Relaxed structures from a DFT study of interstitial Hf inside the layer in free-standing monolayer 1T-HfS2

They can include metastable forms and reference structures, such as a clean host or a free molecule. Learned potentials proposed many of the starting structures, and made any amorphous part.

A slab (Hf37S72, charge +1, net moment 1 μB), relaxed in HSE06:
109
Lattice="21.8967 0 0 -10.9484 18.9631 0 0 0 19" pbc="T T F"
S 2.176 1.368 7.594
S 10.847 16.425 7.611
S -7.299 16.86 7.78
S 5.615 1.154 7.896
S 12.754 13.535 7.894
S -5.482 13.643 7.905
S -1.811 13.692 7.947
S -3.602 16.895 7.909
S 9.176 1.099 8.049
S -3.663 10.493 8.007
S 0.002 10.518 8.009
S 3.664 10.53 8.037
S 14.584 10.474 8.043
S 1.844 13.709 8.012
S 0.035 16.894 8.013
S 12.81 1.089 8.144
S 7.335 4.24 8.083
S 3.647 4.255 8.085
S -1.843 7.333 8.098
S 16.41 7.33 8.138
S 1.81 7.361 8.058
S 5.501 7.376 8.084
S 9.149 7.362 8.125
S 7.312 10.514 8.084
S 10.944 10.496 8.08
S 5.48 13.719 8.061
S 9.085 13.681 8.084
S 3.679 16.897 8.104
S -0.116 4.146 8.208
S 10.987 4.22 8.157
S 14.647 4.188 8.243
S 12.788 7.342 8.155
S 7.302 16.993 8.212
Hf -10.499 18.726 8.171
S 16.492 1.065 8.314
S 18.272 4.152 8.311
S 20.249 0.955 8.692
Hf 3.78 0.065 9.138
Hf 12.782 15.668 9.138
Hf -5.461 15.798 9.242
Hf 7.34 0.008 9.411
Hf -3.643 12.644 9.367
Hf 0.001 12.644 9.407
Hf 14.613 12.61 9.404
Hf -1.821 15.8 9.371
Hf 10.95 0.002 9.505
Hf 1.809 3.133 9.501
Hf 5.501 3.204 9.469
Hf 9.136 3.169 9.547
Hf 3.652 6.326 9.503
Hf 7.305 6.336 9.541
Hf 0.025 6.365 9.535
Hf -5.473 9.484 9.496
Hf -1.824 9.496 9.454
Hf 1.834 9.494 9.464
Hf 5.474 9.481 9.504
Hf 9.116 9.471 9.54
Hf 12.775 9.47 9.542
Hf 3.644 12.63 9.466
Hf 7.294 12.633 9.504
Hf 10.928 12.6 9.468
Hf 1.814 15.798 9.461
Hf 5.447 15.763 9.537
Hf 9.133 15.818 9.503
Hf 12.772 3.167 9.633
Hf 10.95 6.323 9.596
Hf 14.594 6.323 9.63
Hf -3.662 6.36 9.59
Hf 3.614 18.96 9.598
Hf 16.413 3.169 9.759
Hf -1.832 3.303 9.863
Hf 7.177 18.902 9.866
S -9.295 18.016 10.311
S -7.323 14.816 10.688
S -5.539 17.9 10.69
Hf 21.464 0.265 10.831
S 3.649 1.972 10.794
S -1.84 11.625 10.843
S -0.037 14.746 10.848
S -3.697 14.778 10.757
S 11.065 14.821 10.792
S 7.273 2.07 10.904
S 5.47 5.247 10.947
S 1.861 5.285 10.919
S 0.003 8.472 10.92
S 3.636 8.452 10.922
S -5.462 11.638 10.857
S 1.8 11.604 10.88
S 5.449 11.59 10.923
S 9.142 11.605 10.946
S 12.795 11.635 10.899
S 3.617 14.726 10.924
S 7.304 14.709 10.922
S -1.857 17.877 10.864
S 10.919 2.074 10.994
S 9.109 5.26 10.994
S 7.288 8.437 10.969
S -3.636 8.496 10.952
S 10.951 8.45 10.992
S 14.614 8.477 10.988
S 1.778 17.868 10.959
S 14.555 2.074 11.096
S 12.764 5.277 11.054
S 16.432 5.327 11.092
S -1.808 5.438 11.105
S 5.342 17.813 11.11
S 18.25 2.109 11.222
S 0.097 2.563 11.406
S 8.797 17.604 11.395

A slab (Hf37S72, net moment 2 μB), relaxed in HSE06:
109
Lattice="21.8967 0 0 -10.9484 18.9631 0 0 0 19" pbc="T T F"
S 2.186 1.362 7.601
S 10.857 16.424 7.618
S -7.294 16.858 7.811
S 5.612 1.146 7.914
S 12.761 13.543 7.909
S -5.479 13.651 7.928
S -3.608 16.889 7.933
S 9.167 1.09 8.041
S -3.66 10.504 8.017
S 0 10.524 8.014
S 3.658 10.531 8.038
S 14.588 10.486 8.034
S -1.815 13.695 7.973
S 1.837 13.706 8.015
S 0.025 16.886 8.021
S 12.801 1.082 8.117
S 7.327 4.237 8.074
S 10.98 4.217 8.121
S 3.649 4.255 8.078
S -1.839 7.343 8.084
S 12.787 7.348 8.118
S 16.412 7.341 8.113
S 1.81 7.366 8.056
S 5.496 7.376 8.072
S 9.143 7.364 8.101
S 7.308 10.516 8.068
S 10.942 10.503 8.068
S 5.475 13.715 8.053
S 9.086 13.678 8.071
S 3.671 16.889 8.083
S -0.107 4.152 8.196
S 14.642 4.19 8.199
S 7.301 16.983 8.195
Hf -10.486 18.722 8.181
S 16.491 1.059 8.268
S 18.278 4.157 8.267
S 20.251 0.955 8.666
Hf 3.784 0.061 9.167
Hf 12.788 15.668 9.165
Hf -5.459 15.797 9.287
Hf 7.341 0.008 9.43
Hf -3.644 12.644 9.394
Hf -0.001 12.645 9.428
Hf 14.613 12.608 9.421
Hf -1.82 15.801 9.398
Hf 10.951 0.002 9.498
Hf 1.81 3.134 9.502
Hf 5.499 3.203 9.475
Hf 9.136 3.169 9.53
Hf 3.651 6.324 9.501
Hf 7.306 6.335 9.525
Hf 0.025 6.363 9.526
Hf -5.474 9.484 9.492
Hf -1.824 9.496 9.462
Hf 1.833 9.495 9.47
Hf 5.474 9.48 9.497
Hf 9.118 9.471 9.521
Hf 12.774 9.471 9.523
Hf 3.643 12.631 9.468
Hf 7.295 12.634 9.495
Hf 10.928 12.602 9.469
Hf 1.815 15.798 9.465
Hf 5.45 15.764 9.521
Hf 9.13 15.813 9.499
Hf 12.772 3.166 9.594
Hf 10.951 6.322 9.562
Hf 14.594 6.324 9.593
Hf -3.663 6.361 9.566
Hf 3.612 18.96 9.569
Hf 16.41 3.171 9.708
Hf -1.838 3.305 9.833
Hf 7.172 18.907 9.833
S -9.295 18.016 10.335
S -7.328 14.81 10.727
S -5.535 17.906 10.731
Hf 21.454 0.273 10.816
S 3.651 1.982 10.806
S -3.69 14.775 10.792
S 11.056 14.812 10.8
S 7.282 2.079 10.913
S 1.861 5.288 10.924
S 5.476 5.252 10.943
S 0.006 8.466 10.922
S 3.641 8.45 10.925
S -5.463 11.627 10.872
S -1.838 11.618 10.869
S 1.807 11.602 10.89
S 5.453 11.588 10.923
S 9.14 11.598 10.937
S 12.79 11.623 10.906
S -0.028 14.748 10.872
S 3.624 14.728 10.921
S 7.3 14.707 10.922
S -1.846 17.883 10.879
S 10.929 2.082 10.973
S 9.116 5.262 10.977
S 12.767 5.275 11.017
S 7.293 8.435 10.955
S 10.952 8.443 10.974
S -3.641 8.485 10.952
S 14.611 8.465 10.968
S 1.786 17.876 10.955
S 14.56 2.08 11.063
S 16.428 5.32 11.061
S -1.815 5.432 11.085
S 5.344 17.821 11.084
S 18.244 2.111 11.187
S 0.086 2.568 11.399
S 8.79 17.611 11.381

A slab (Hf37S72), relaxed in HSE06:
109
Lattice="21.8967 0 0 -10.9484 18.9631 0 0 0 19" pbc="T T F"
S 2.19 1.333 7.561
S 10.881 16.434 7.583
S -7.253 16.834 7.754
S 5.625 1.14 7.874
S 12.771 13.532 7.869
S -5.46 13.631 7.904
S -3.581 16.882 7.909
S 9.183 1.092 8.039
S -3.65 10.488 8.018
S 0.008 10.513 8.033
S 14.594 10.471 8.03
S -1.796 13.684 7.966
S 1.851 13.706 8.038
S 0.046 16.885 8.027
S 12.81 1.084 8.146
S 3.61 4.223 8.082
S 7.326 4.236 8.06
S 10.981 4.219 8.139
S -1.84 7.329 8.118
S 12.785 7.346 8.134
S 16.413 7.332 8.136
S 1.793 7.352 8.075
S 5.48 7.373 8.078
S 9.139 7.367 8.1
S 3.656 10.534 8.054
S 7.303 10.534 8.079
S 10.942 10.505 8.056
S 5.479 13.738 8.08
S 9.094 13.728 8.082
S 3.684 16.897 8.129
S -0.143 4.137 8.215
S 14.636 4.193 8.234
S 7.295 17.022 8.225
Hf -10.535 18.754 8.189
S 16.479 1.071 8.327
S 18.259 4.159 8.32
S 20.194 0.986 8.698
Hf 3.765 0.049 9.117
Hf 12.794 15.686 9.111
Hf -5.454 15.795 9.242
Hf 7.332 0.007 9.4
Hf 5.466 3.187 9.431
Hf -7.285 12.614 9.391
Hf -3.636 12.639 9.381
Hf 0.011 12.637 9.435
Hf 10.926 12.637 9.43
Hf -1.813 15.797 9.386
Hf 10.949 0.002 9.507
Hf 1.735 3.004 9.5
Hf 9.121 3.168 9.526
Hf 3.627 6.282 9.5
Hf 7.288 6.332 9.511
Hf -5.473 9.483 9.496
Hf -1.817 9.482 9.476
Hf 1.84 9.477 9.49
Hf 5.474 9.481 9.502
Hf 9.11 9.488 9.51
Hf 12.768 9.483 9.518
Hf 3.661 12.633 9.494
Hf 7.32 12.678 9.503
Hf 1.829 15.799 9.485
Hf 9.206 15.945 9.502
Hf 14.567 -0.002 9.613
Hf 12.764 3.17 9.621
Hf 0.027 6.327 9.569
Hf 10.939 6.329 9.568
Hf 14.588 6.328 9.616
Hf -3.659 6.352 9.6
Hf 5.481 15.78 9.575
Hf 16.407 3.173 9.76
Hf -1.839 3.284 9.882
Hf 7.188 18.923 9.893
S -9.243 17.982 10.304
S -7.312 14.808 10.677
S -5.527 17.893 10.681
Hf 21.51 0.254 10.813
S 3.655 1.944 10.784
S -3.687 14.771 10.768
S 11.095 14.829 10.78
S 7.266 2.071 10.882
S 1.852 5.237 10.918
S 5.47 5.229 10.926
S 3.645 8.431 10.923
S 7.295 8.433 10.949
S 0.005 8.462 10.941
S -5.465 11.636 10.857
S -1.836 11.619 10.864
S 1.81 11.597 10.903
S 5.471 11.591 10.926
S 9.159 11.614 10.925
S 12.792 11.639 10.876
S -0.031 14.745 10.869
S 3.626 14.729 10.949
S 7.342 14.74 10.923
S -1.857 17.88 10.866
S 10.907 2.083 10.984
S 9.101 5.263 10.969
S 12.749 5.287 11.037
S -3.646 8.498 10.963
S 10.945 8.456 10.966
S 14.601 8.482 10.976
S 1.77 17.874 10.974
S 14.535 2.088 11.099
S 16.411 5.339 11.093
S -1.825 5.44 11.126
S 5.333 17.826 11.136
S 18.206 2.136 11.248
S 0.06 2.564 11.439
S 8.793 17.642 11.421

A slab (Hf37S72, charge -1, net moment 1 μB), relaxed in r2SCAN+rVV10:
109
Lattice="21.7999 0 0 -10.8999 18.8793 0 0 0 19" pbc="T T F"
S 2.441 1.41 7.222
S 5.71 1.144 7.74
S 3.847 4.375 7.734
S -0.078 4.171 7.872
S 7.438 4.293 7.913
S 1.828 7.371 7.908
S -7.339 16.729 7.89
S -3.608 16.778 7.917
S 9.195 1.084 7.966
S -1.867 7.307 7.972
S 5.538 7.423 7.962
S -3.672 10.469 8.017
S -0.025 10.482 7.987
S 3.644 10.509 8.048
S -5.509 13.613 7.98
S -1.838 13.62 7.991
S 12.765 1.05 8.134
S 18.151 4.08 8.104
S 11.006 4.233 8.075
S 16.35 7.311 8.083
S 9.17 7.414 8.073
S 12.763 7.369 8.115
S 7.293 10.53 8.134
S 14.505 10.507 8.087
S 1.807 13.63 8.074
S 12.607 13.682 8.117
S 0.02 16.781 8.052
S 14.596 4.158 8.174
S 10.9 10.56 8.177
S 5.426 13.646 8.22
S 3.631 16.754 8.22
Hf 0.618 0.346 8.328
S 16.384 0.944 8.311
S 9.011 13.715 8.318
S 19.957 0.712 8.544
S 7.177 16.727 8.455
S 10.591 16.92 8.553
Hf 3.859 0.134 9.032
Hf 2.04 3.274 9.021
Hf 5.589 3.231 9.24
Hf 7.346 0.027 9.341
Hf 0.034 6.274 9.314
Hf 3.695 6.348 9.333
Hf -5.455 15.773 9.324
Hf 9.15 3.18 9.439
Hf 7.329 6.336 9.435
Hf -1.825 9.418 9.423
Hf 1.798 9.426 9.412
Hf -3.658 12.592 9.429
Hf -1.839 15.724 9.418
Hf 10.901 0.001 9.499
Hf -1.808 3.145 9.488
Hf -3.62 6.274 9.495
Hf 10.941 6.316 9.536
Hf -5.449 9.44 9.499
Hf 5.451 9.44 9.495
Hf -7.278 12.607 9.504
Hf -0.04 12.565 9.459
Hf 12.71 15.736 9.514
Hf 12.741 3.157 9.581
Hf 14.56 6.288 9.569
Hf 9.104 9.455 9.581
Hf 12.726 9.463 9.573
Hf 3.573 12.545 9.557
Hf 1.751 15.701 9.558
Hf 16.357 3.108 9.678
Hf 7.206 12.531 9.661
Hf 10.869 12.607 9.684
Hf 3.556 18.854 9.658
Hf 5.312 15.651 9.758
Hf 8.861 15.605 9.979
Hf 7.043 18.747 9.969
S 0.312 1.961 10.45
S 3.727 2.155 10.544
S -9.054 18.169 10.459
S 1.891 5.167 10.68
S -5.481 17.937 10.69
Hf 10.285 18.534 10.675
S 7.271 2.128 10.778
S 5.476 5.236 10.775
S 0.003 8.322 10.819
S -3.693 14.722 10.826
S 10.881 2.1 10.946
S -1.704 5.2 10.882
S 9.094 5.252 10.921
S -3.603 8.374 10.911
S 3.609 8.351 10.859
S 7.258 8.372 10.944
S -1.86 11.512 10.881
S 1.732 11.467 10.92
S -5.448 11.57 10.916
S -0.103 14.646 10.922
S -7.249 14.8 10.897
S -1.862 17.83 10.865
S 12.739 5.262 11.007
S 16.411 5.269 11.02
S 10.925 8.398 11.008
S 14.574 8.412 10.981
S 5.363 11.457 11.031
S 12.768 11.572 11.026
S 1.706 17.796 11.032
S 14.509 2.103 11.083
S 18.24 2.151 11.111
S 9.072 11.509 11.087
S 3.464 14.586 11.082
S 10.979 14.708 11.127
S 7.054 14.504 11.263
S 5.191 17.736 11.259
S 8.46 17.471 11.778

A slab (Hf37S72, charge -1, net moment 1 μB), relaxed in r2SCAN+rVV10:
109
Lattice="21.7999 0 0 -10.8999 18.8793 0 0 0 19" pbc="T T F"
S 2.178 1.329 7.563
S 10.826 16.369 7.587
S -7.235 16.769 7.762
S 5.589 1.132 7.874
S 12.71 13.473 7.861
S -5.44 13.577 7.893
S -3.575 16.807 7.899
S 9.14 1.085 8.027
S -3.635 10.443 8.013
S 14.529 10.422 8.015
S 0.005 10.468 8.022
S 3.638 10.487 8.046
S 10.89 10.453 8.046
S -1.792 13.625 7.959
S 1.84 13.646 8.027
S 0.043 16.81 8.022
S 12.754 1.077 8.14
S 3.601 4.219 8.063
S 7.292 4.218 8.051
S 10.934 4.198 8.126
S -1.832 7.3 8.111
S 1.783 7.322 8.068
S 5.458 7.342 8.067
S 9.098 7.332 8.093
S 12.73 7.309 8.121
S 16.341 7.297 8.131
S 7.27 10.481 8.066
S 9.044 13.649 8.061
S 5.451 13.674 8.072
S 3.666 16.819 8.116
S -0.133 4.129 8.206
S 14.571 4.172 8.226
S 7.261 16.93 8.213
Hf -10.474 18.668 8.202
S 16.408 1.062 8.304
S 18.182 4.143 8.301
S 20.109 0.98 8.669
Hf 3.752 0.053 9.138
Hf 12.736 15.605 9.119
Hf -5.437 15.727 9.249
Hf 7.299 0.006 9.4
Hf 5.447 3.174 9.432
Hf -3.623 12.584 9.378
Hf 0.008 12.582 9.434
Hf 10.878 12.57 9.428
Hf 14.547 12.555 9.385
Hf -1.809 15.728 9.383
Hf 10.9 0.001 9.505
Hf 1.744 3.023 9.497
Hf 9.082 3.152 9.521
Hf 3.614 6.262 9.498
Hf 7.258 6.302 9.51
Hf -5.448 9.439 9.493
Hf -1.811 9.443 9.478
Hf 1.829 9.438 9.486
Hf 5.449 9.437 9.499
Hf 9.071 9.439 9.509
Hf 12.713 9.436 9.511
Hf 3.641 12.576 9.489
Hf 7.282 12.611 9.499
Hf 1.818 15.728 9.486
Hf 9.146 15.837 9.498
Hf 12.711 3.153 9.62
Hf -3.643 6.325 9.602
Hf 0.025 6.307 9.567
Hf 10.893 6.296 9.564
Hf 14.526 6.296 9.615
Hf 5.451 15.707 9.568
Hf 3.602 18.876 9.608
Hf 16.34 3.155 9.748
Hf -1.829 3.28 9.869
Hf 7.152 18.835 9.872
S -9.208 17.898 10.331
S -7.284 14.738 10.691
S -5.503 17.815 10.7
Hf 21.407 0.264 10.799
S 3.638 1.952 10.793
S -3.671 14.705 10.771
S 11.035 14.75 10.782
S 7.235 2.063 10.889
S 1.853 5.23 10.933
S 5.447 5.205 10.928
S 0.008 8.427 10.947
S 3.629 8.398 10.93
S 1.801 11.545 10.905
S 5.443 11.536 10.932
S -5.443 11.584 10.857
S -1.831 11.57 10.872
S 9.118 11.557 10.926
S 12.735 11.582 10.879
S -0.033 14.68 10.877
S 7.301 14.657 10.936
S -1.849 17.8 10.867
S 10.861 2.072 10.985
S 9.062 5.237 10.975
S 12.696 5.259 11.039
S 7.263 8.393 10.952
S 10.899 8.414 10.972
S 14.538 8.44 10.976
S -3.63 8.461 10.973
S 3.611 14.659 10.951
S 1.766 17.795 10.981
S 14.479 2.076 11.104
S 16.343 5.308 11.1
S -1.814 5.413 11.129
S 5.32 17.746 11.131
S 18.139 2.117 11.236
S 0.063 2.552 11.437
S 8.765 17.561 11.408

A slab (Hf37S72, charge -2), relaxed in r2SCAN+rVV10:
109
Lattice="21.7999 0 0 -10.8999 18.8793 0 0 0 19" pbc="T T F"
S 2.446 1.413 7.183
S 5.706 1.142 7.732
S 3.84 4.369 7.741
S -0.08 4.179 7.892
S 7.438 4.297 7.903
S 1.821 7.365 7.932
S -7.299 16.717 7.869
S -3.604 16.774 7.922
S 9.195 1.079 7.962
S -1.861 7.303 7.994
S 5.529 7.423 7.967
S -3.663 10.468 8.03
S -0.024 10.478 8.009
S -5.499 13.612 7.985
S -1.834 13.616 8.006
S 12.767 1.043 8.129
S 18.165 4.069 8.114
S 11.004 4.235 8.06
S 16.361 7.311 8.081
S 9.167 7.415 8.062
S 12.764 7.371 8.1
S 3.636 10.506 8.064
S 7.284 10.535 8.129
S 14.513 10.512 8.078
S 1.803 13.627 8.089
S 12.609 13.693 8.098
S 0.02 16.775 8.06
S 14.595 4.159 8.159
S 10.898 10.565 8.157
S 5.42 13.646 8.226
S 3.626 16.754 8.227
Hf 0.637 0.383 8.338
S 16.394 0.937 8.307
S 9.006 13.731 8.298
S 7.152 16.719 8.445
S 19.962 0.699 8.549
S 10.594 16.947 8.538
Hf 3.824 0.137 9.022
Hf 2.038 3.244 9.036
Hf 5.58 3.217 9.233
Hf 7.33 0.025 9.336
Hf 0.033 6.248 9.341
Hf 3.687 6.335 9.345
Hf -5.464 15.783 9.332
Hf 9.145 3.179 9.425
Hf 7.323 6.33 9.429
Hf -1.822 9.408 9.449
Hf 1.797 9.42 9.438
Hf -3.661 12.595 9.444
Hf -1.842 15.725 9.432
Hf 10.901 0.001 9.498
Hf 20.001 3.1 9.521
Hf -3.614 6.259 9.505
Hf 10.941 6.319 9.517
Hf -5.449 9.441 9.5
Hf 5.451 9.44 9.501
Hf -7.284 12.623 9.495
Hf -0.039 12.562 9.482
Hf -9.098 15.782 9.48
Hf 12.743 3.156 9.564
Hf 14.562 6.287 9.555
Hf 9.105 9.461 9.565
Hf 12.724 9.473 9.552
Hf 3.578 12.551 9.572
Hf 1.756 15.703 9.573
Hf 16.366 3.1 9.667
Hf 7.214 12.545 9.657
Hf 10.869 12.633 9.662
Hf 3.571 18.856 9.661
Hf 5.321 15.664 9.766
Hf 8.863 15.635 9.965
Hf 7.077 18.745 9.978
S 0.308 1.934 10.465
S -9.06 18.182 10.454
S 3.752 2.163 10.556
S 1.896 5.15 10.704
S -5.491 17.944 10.692
Hf 10.266 18.498 10.664
S 7.277 2.127 10.771
S 5.482 5.235 10.775
S 0.004 8.317 10.845
S -3.692 14.723 10.839
S 10.882 2.106 10.936
S -1.708 5.188 10.904
S 9.1 5.253 10.91
S 3.617 8.346 10.873
S -3.612 8.369 10.923
S 7.266 8.374 10.938
S -1.862 11.511 10.9
S 1.734 11.467 10.939
S -5.459 11.57 10.918
S -0.103 14.647 10.938
S -7.263 14.813 10.886
S -1.864 17.838 10.867
S 12.736 5.264 10.993
S 16.401 5.269 11.014
S 10.927 8.403 10.992
S 14.565 8.413 10.97
S 5.372 11.459 11.036
S 12.764 11.578 11.008
S 1.706 17.803 11.035
S 14.505 2.108 11.075
S 18.201 2.165 11.131
S 9.08 11.516 11.071
S 3.463 14.586 11.096
S 10.982 14.703 11.109
S 7.061 14.513 11.261
S 5.194 17.74 11.267
S 8.455 17.469 11.817

A slab (Hf37S72, charge -2), relaxed in r2SCAN+rVV10:
109
Lattice="21.7999 0 0 -10.8999 18.8793 0 0 0 19" pbc="T T F"
S 2.178 1.327 7.57
S 10.833 16.362 7.588
S -7.233 16.766 7.781
S 5.591 1.13 7.885
S 12.714 13.478 7.877
S -5.44 13.581 7.907
S -3.579 16.804 7.911
S 9.137 1.083 8.024
S -3.636 10.449 8.02
S 14.53 10.428 8.015
S 0.003 10.471 8.022
S 3.636 10.487 8.047
S 10.89 10.456 8.047
S -1.798 13.627 7.972
S 1.835 13.645 8.023
S 0.035 16.807 8.025
S 12.747 1.076 8.127
S 3.607 4.222 8.061
S 7.291 4.219 8.053
S 10.931 4.198 8.111
S -1.83 7.304 8.101
S 1.785 7.324 8.068
S 5.459 7.342 8.064
S 9.097 7.333 8.09
S 12.729 7.313 8.108
S 16.34 7.303 8.121
S 7.27 10.48 8.061
S 9.046 13.646 8.056
S 5.449 13.672 8.067
S 3.659 16.816 8.102
S -0.125 4.133 8.2
S 14.568 4.175 8.206
S 7.259 16.924 8.202
Hf -10.469 18.658 8.21
S 16.405 1.06 8.277
S 18.183 4.146 8.274
S 20.108 0.978 8.651
Hf 12.74 15.604 9.143
Hf 3.758 0.051 9.153
Hf -5.437 15.726 9.276
Hf 7.302 0.006 9.411
Hf 5.45 3.173 9.441
Hf -3.625 12.585 9.395
Hf 0.004 12.584 9.443
Hf 10.879 12.571 9.436
Hf 14.548 12.553 9.402
Hf -1.811 15.728 9.398
Hf 10.9 0.001 9.503
Hf 1.748 3.027 9.5
Hf 9.086 3.152 9.519
Hf 3.615 6.261 9.501
Hf 7.261 6.301 9.511
Hf -5.449 9.44 9.496
Hf -1.813 9.444 9.481
Hf 1.827 9.44 9.489
Hf 5.449 9.438 9.499
Hf 9.073 9.439 9.508
Hf 12.714 9.435 9.512
Hf 3.639 12.578 9.489
Hf 7.283 12.614 9.497
Hf 1.815 15.728 9.485
Hf 9.145 15.838 9.496
Hf 12.712 3.152 9.604
Hf -3.645 6.327 9.589
Hf 0.024 6.307 9.561
Hf 10.896 6.296 9.556
Hf 14.527 6.296 9.601
Hf 5.449 15.708 9.558
Hf 3.598 18.875 9.594
Hf 16.339 3.155 9.722
Hf -1.834 3.28 9.848
Hf 7.145 18.836 9.852
S -9.206 17.9 10.348
S -7.285 14.735 10.72
S -5.501 17.819 10.726
Hf 21.394 0.26 10.789
S 3.641 1.957 10.801
S -3.668 14.703 10.793
S 11.027 14.747 10.791
S 7.241 2.066 10.9
S 1.852 5.234 10.94
S 5.451 5.208 10.933
S 0.009 8.424 10.948
S 3.63 8.399 10.936
S 1.804 11.545 10.909
S 5.443 11.537 10.935
S -5.442 11.578 10.871
S -1.83 11.567 10.888
S 9.116 11.555 10.928
S 12.732 11.577 10.893
S -0.03 14.68 10.891
S 3.612 14.659 10.948
S 7.295 14.657 10.938
S -1.844 17.802 10.878
S 10.868 2.075 10.98
S 9.067 5.238 10.978
S 12.7 5.256 11.027
S 7.265 8.393 10.951
S 10.899 8.412 10.974
S 14.538 8.434 10.974
S -3.631 8.454 10.977
S 1.768 17.798 10.981
S 14.482 2.078 11.091
S 16.342 5.302 11.088
S -1.817 5.407 11.116
S 5.316 17.749 11.118
S 18.136 2.118 11.217
S 0.059 2.548 11.43
S 8.753 17.561 11.407

A slab (Hf37S72), relaxed in r2SCAN+rVV10:
109
Lattice="21.7999 0 0 -10.8999 18.8793 0 0 0 19" pbc="T T F"
S 10.931 16.799 7.532
S 1.793 1.044 7.59
S 5.467 1.058 7.56
S 9.099 1.055 7.592
S 12.736 1.065 7.635
S 16.357 1.08 7.648
S 3.616 4.192 7.6
S 7.281 4.204 7.59
S 10.926 4.209 7.638
S 1.8 7.333 7.635
S 5.448 7.342 7.601
S 9.107 7.349 7.63
S -0.015 10.481 7.644
S 3.628 10.484 7.61
S 7.282 10.492 7.616
S 10.931 10.478 7.643
S -1.833 13.626 7.638
S 1.809 13.635 7.612
S 5.462 13.643 7.617
S 9.125 13.617 7.615
S -7.283 16.764 7.591
S -3.644 16.768 7.603
S -0.001 16.78 7.605
S 3.644 16.794 7.62
S 7.271 16.828 7.619
S 19.987 1.054 7.667
S -0.01 4.186 7.658
S 14.553 4.207 7.684
S 18.169 4.194 7.699
S -1.822 7.336 7.68
S 16.355 7.345 7.704
S 12.737 7.352 7.681
S -3.642 10.488 7.681
S 14.534 10.492 7.697
S -5.463 13.633 7.659
S 12.724 13.638 7.665
Hf 9.066 15.722 8.88
Hf 3.633 0 8.965
Hf 10.891 0.003 9.037
Hf 5.441 3.135 9.014
Hf 9.076 3.143 9.035
Hf 7.265 6.283 9.033
Hf 5.449 9.425 9.037
Hf 10.94 12.527 9.048
Hf 3.625 12.582 9.031
Hf 1.804 15.741 9.042
Hf -3.648 18.877 9.016
Hf 14.525 -0.002 9.086
Hf 18.137 0.063 9.054
Hf -1.787 3.124 9.105
Hf 1.826 3.098 9.058
Hf 12.711 3.144 9.093
Hf 16.348 3.168 9.133
Hf -3.618 6.292 9.129
Hf 0.012 6.276 9.105
Hf 3.633 6.274 9.05
Hf 10.895 6.29 9.091
Hf 14.538 6.296 9.131
Hf -1.815 9.441 9.107
Hf 1.816 9.432 9.064
Hf 9.077 9.433 9.08
Hf 12.735 9.427 9.129
Hf -5.443 9.454 9.128
Hf -7.272 12.624 9.104
Hf -3.642 12.605 9.107
Hf -0.008 12.59 9.066
Hf 7.254 12.57 9.07
Hf -1.834 15.742 9.055
Hf 5.431 15.73 9.073
Hf -5.487 15.766 9.059
Hf 12.654 15.782 9.086
Hf 10.91 18.801 9.083
S 0.022 2.045 10.537
S 3.665 2.103 10.471
S 7.262 2.096 10.46
S 10.885 2.091 10.495
S 14.527 2.087 10.538
S 1.838 5.224 10.504
S 5.457 5.239 10.469
S 9.069 5.236 10.493
S 12.706 5.24 10.541
S 0.017 8.393 10.527
S 3.644 8.388 10.484
S 7.254 8.384 10.488
S 10.887 8.392 10.533
S 1.828 11.543 10.489
S 5.447 11.539 10.482
S 9.071 11.531 10.494
S -1.807 11.551 10.528
S -7.302 14.729 10.539
S -3.641 14.713 10.507
S 0.003 14.694 10.488
S 3.633 14.679 10.485
S 7.309 14.707 10.451
S -1.819 17.84 10.473
S 1.804 17.823 10.493
S 5.44 17.822 10.5
S -5.431 17.856 10.473
S 18.179 2.07 10.559
S -1.799 5.229 10.552
S 16.356 5.243 10.575
S -3.623 8.397 10.561
S 14.534 8.398 10.574
S -5.456 11.561 10.552
S 12.697 11.561 10.555
S 10.815 14.616 10.607
S 8.988 17.79 10.609
S -8.9 17.939 10.582
Hf 10.986 16.825 11.468
